Relaxed structures from a DFT study of a single Mo adatom on bare tetragonal W2N(001), of the β-Mo2N type

They can include metastable forms and reference structures, such as a clean host or a free molecule. Learned potentials proposed many of the starting structures, and made any amorphous part.

A clean slab (32 N and 64 W atoms), relaxed in r2SCAN+rVV10 with the first 48 atoms held:
96
Lattice="12.1025 0 0 0 12.1025 0 0 0 21.8" pbc="T T F"
W 3.026 0 2
W 9.077 0 2
W 0 3.026 2
W 6.051 3.026 2
W 3.026 6.051 2
W 9.077 6.051 2
W 0 9.077 2
W 6.051 9.077 2
N 4.538 1.513 2.143
N 10.59 1.513 2.143
N 1.513 4.538 2.143
N 7.564 4.538 2.143
N 4.538 7.564 2.143
N 10.59 7.564 2.143
N 1.513 10.59 2.143
N 7.564 10.59 2.143
W 0 0 2.286
W 6.051 0 2.286
W 3.026 3.026 2.286
W 9.077 3.026 2.286
W 0 6.051 2.286
W 6.051 6.051 2.286
W 3.026 9.077 2.286
W 9.077 9.077 2.286
W 1.513 1.513 3.96
W 7.564 1.513 3.96
W 4.538 4.538 3.96
W 10.59 4.538 3.96
W 1.513 7.564 3.96
W 7.564 7.564 3.96
W 4.538 10.59 3.96
W 10.59 10.59 3.96
N 3.026 0 4.103
N 9.077 0 4.103
N 0 3.026 4.103
N 6.051 3.026 4.103
N 3.026 6.051 4.103
N 9.077 6.051 4.103
N 0 9.077 4.103
N 6.051 9.077 4.103
W 4.538 1.513 4.246
W 10.59 1.513 4.246
W 1.513 4.538 4.246
W 7.564 4.538 4.246
W 4.538 7.564 4.246
W 10.59 7.564 4.246
W 1.513 10.59 4.246
W 7.564 10.59 4.246
W 0 0 6.14
W 6.051 0 6.14
N 1.513 1.513 6.076
N 7.564 1.513 6.076
W 3.026 3.026 6.14
W 9.077 3.026 6.14
N 4.538 4.538 6.076
N 10.59 4.538 6.076
W 0 6.051 6.14
W 6.051 6.051 6.14
N 1.513 7.564 6.076
N 7.564 7.564 6.076
W 3.026 9.077 6.14
W 9.077 9.077 6.14
N 4.538 10.59 6.076
N 10.59 10.59 6.076
W 3.026 0 6.344
W 9.077 0 6.344
W 0 3.026 6.344
W 6.051 3.026 6.344
W 3.026 6.051 6.344
W 9.077 6.051 6.344
W 0 9.077 6.344
W 6.051 9.077 6.344
W 4.538 1.513 7.976
W 10.59 1.513 7.976
W 1.513 4.538 7.976
W 7.564 4.538 7.976
W 4.538 7.564 7.976
W 10.59 7.564 7.976
W 1.513 10.59 7.976
W 7.564 10.59 7.976
W 1.513 1.513 8.085
W 7.564 1.513 8.085
W 4.538 4.538 8.085
W 10.59 4.538 8.085
W 1.513 7.564 8.085
W 7.564 7.564 8.085
W 4.538 10.59 8.085
W 10.59 10.59 8.085
N 0 0 8.35
N 6.051 0 8.35
N 3.026 3.026 8.35
N 9.077 3.026 8.35
N 0 6.051 8.35
N 6.051 6.051 8.35
N 3.026 9.077 8.35
N 9.077 9.077 8.35

A clean slab (32 N and 64 W atoms), relaxed in rev-vdW-DF2 with the first 48 atoms held:
96
Lattice="12.1025 0 0 0 12.1025 0 0 0 21.8" pbc="T T F"
W 3.026 0 2
W 9.077 0 2
W 0 3.026 2
W 6.051 3.026 2
W 3.026 6.051 2
W 9.077 6.051 2
W 0 9.077 2
W 6.051 9.077 2
N 4.538 1.513 2.143
N 10.59 1.513 2.143
N 1.513 4.538 2.143
N 7.564 4.538 2.143
N 4.538 7.564 2.143
N 10.59 7.564 2.143
N 1.513 10.59 2.143
N 7.564 10.59 2.143
W 0 0 2.286
W 6.051 0 2.286
W 3.026 3.026 2.286
W 9.077 3.026 2.286
W 0 6.051 2.286
W 6.051 6.051 2.286
W 3.026 9.077 2.286
W 9.077 9.077 2.286
W 1.513 1.513 3.96
W 7.564 1.513 3.96
W 4.538 4.538 3.96
W 10.59 4.538 3.96
W 1.513 7.564 3.96
W 7.564 7.564 3.96
W 4.538 10.59 3.96
W 10.59 10.59 3.96
N 3.026 0 4.103
N 9.077 0 4.103
N 0 3.026 4.103
N 6.051 3.026 4.103
N 3.026 6.051 4.103
N 9.077 6.051 4.103
N 0 9.077 4.103
N 6.051 9.077 4.103
W 4.538 1.513 4.246
W 10.59 1.513 4.246
W 1.513 4.538 4.246
W 7.564 4.538 4.246
W 4.538 7.564 4.246
W 10.59 7.564 4.246
W 1.513 10.59 4.246
W 7.564 10.59 4.246
N 1.513 1.513 6.1
N 7.564 1.513 6.1
N 4.538 4.538 6.1
N 10.59 4.538 6.1
N 1.513 7.564 6.1
N 7.564 7.564 6.1
N 4.538 10.59 6.1
N 10.59 10.59 6.1
W 0 0 6.163
W 6.051 0 6.163
W 3.026 3.026 6.163
W 9.077 3.026 6.163
W 0 6.051 6.163
W 6.051 6.051 6.163
W 3.026 9.077 6.163
W 9.077 9.077 6.163
W 3.026 0 6.37
W 9.077 0 6.37
W 0 3.026 6.37
W 6.051 3.026 6.37
W 3.026 6.051 6.37
W 9.077 6.051 6.37
W 0 9.077 6.37
W 6.051 9.077 6.37
W 4.538 1.513 8.029
W 10.59 1.513 8.029
W 1.513 4.538 8.029
W 7.564 4.538 8.029
W 4.538 7.564 8.029
W 10.59 7.564 8.029
W 1.513 10.59 8.029
W 7.564 10.59 8.029
W 1.513 1.513 8.125
W 7.564 1.513 8.125
W 4.538 4.538 8.125
W 10.59 4.538 8.125
W 1.513 7.564 8.125
W 7.564 7.564 8.125
W 4.538 10.59 8.125
W 10.59 10.59 8.125
N 0 0 8.384
N 6.051 0 8.384
N 3.026 3.026 8.384
N 9.077 3.026 8.384
N 0 6.051 8.384
N 6.051 6.051 8.384
N 3.026 9.077 8.384
N 9.077 9.077 8.384

A clean slab (32 N and 64 W atoms), relaxed in RPBE with the first 48 atoms held:
96
Lattice="12.1025 0 0 0 12.1025 0 0 0 21.8" pbc="T T F"
W 3.026 0 2
W 9.077 0 2
W 0 3.026 2
W 6.051 3.026 2
W 3.026 6.051 2
W 9.077 6.051 2
W 0 9.077 2
W 6.051 9.077 2
N 4.538 1.513 2.143
N 10.59 1.513 2.143
N 1.513 4.538 2.143
N 7.564 4.538 2.143
N 4.538 7.564 2.143
N 10.59 7.564 2.143
N 1.513 10.59 2.143
N 7.564 10.59 2.143
W 0 0 2.286
W 6.051 0 2.286
W 3.026 3.026 2.286
W 9.077 3.026 2.286
W 0 6.051 2.286
W 6.051 6.051 2.286
W 3.026 9.077 2.286
W 9.077 9.077 2.286
W 1.513 1.513 3.96
W 7.564 1.513 3.96
W 4.538 4.538 3.96
W 10.59 4.538 3.96
W 1.513 7.564 3.96
W 7.564 7.564 3.96
W 4.538 10.59 3.96
W 10.59 10.59 3.96
N 3.026 0 4.103
N 9.077 0 4.103
N 0 3.026 4.103
N 6.051 3.026 4.103
N 3.026 6.051 4.103
N 9.077 6.051 4.103
N 0 9.077 4.103
N 6.051 9.077 4.103
W 4.538 1.513 4.246
W 10.59 1.513 4.246
W 1.513 4.538 4.246
W 7.564 4.538 4.246
W 4.538 7.564 4.246
W 10.59 7.564 4.246
W 1.513 10.59 4.246
W 7.564 10.59 4.246
N 1.513 1.513 6.138
N 7.564 1.513 6.138
N 4.538 4.538 6.138
N 10.59 4.538 6.138
N 1.513 7.564 6.138
N 7.564 7.564 6.138
N 4.538 10.59 6.138
N 10.59 10.59 6.138
W 0 0 6.217
W 6.051 0 6.217
W 3.026 3.026 6.217
W 9.077 3.026 6.217
W 0 6.051 6.217
W 6.051 6.051 6.217
W 3.026 9.077 6.217
W 9.077 9.077 6.217
W 3.026 0 6.416
W 9.077 0 6.416
W 0 3.026 6.416
W 6.051 3.026 6.416
W 3.026 6.051 6.416
W 9.077 6.051 6.416
W 0 9.077 6.416
W 6.051 9.077 6.416
W 4.538 1.513 8.091
W 10.59 1.513 8.091
W 1.513 4.538 8.091
W 7.564 4.538 8.091
W 4.538 7.564 8.091
W 10.59 7.564 8.091
W 1.513 10.59 8.091
W 7.564 10.59 8.091
W 1.513 1.513 8.181
W 7.564 1.513 8.181
W 4.538 4.538 8.181
W 10.59 4.538 8.181
W 1.513 7.564 8.181
W 7.564 7.564 8.181
W 4.538 10.59 8.181
W 10.59 10.59 8.181
N 0 0 8.486
N 6.051 0 8.486
N 3.026 3.026 8.486
N 9.077 3.026 8.486
N 0 6.051 8.486
N 6.051 6.051 8.486
N 3.026 9.077 8.486
N 9.077 9.077 8.486
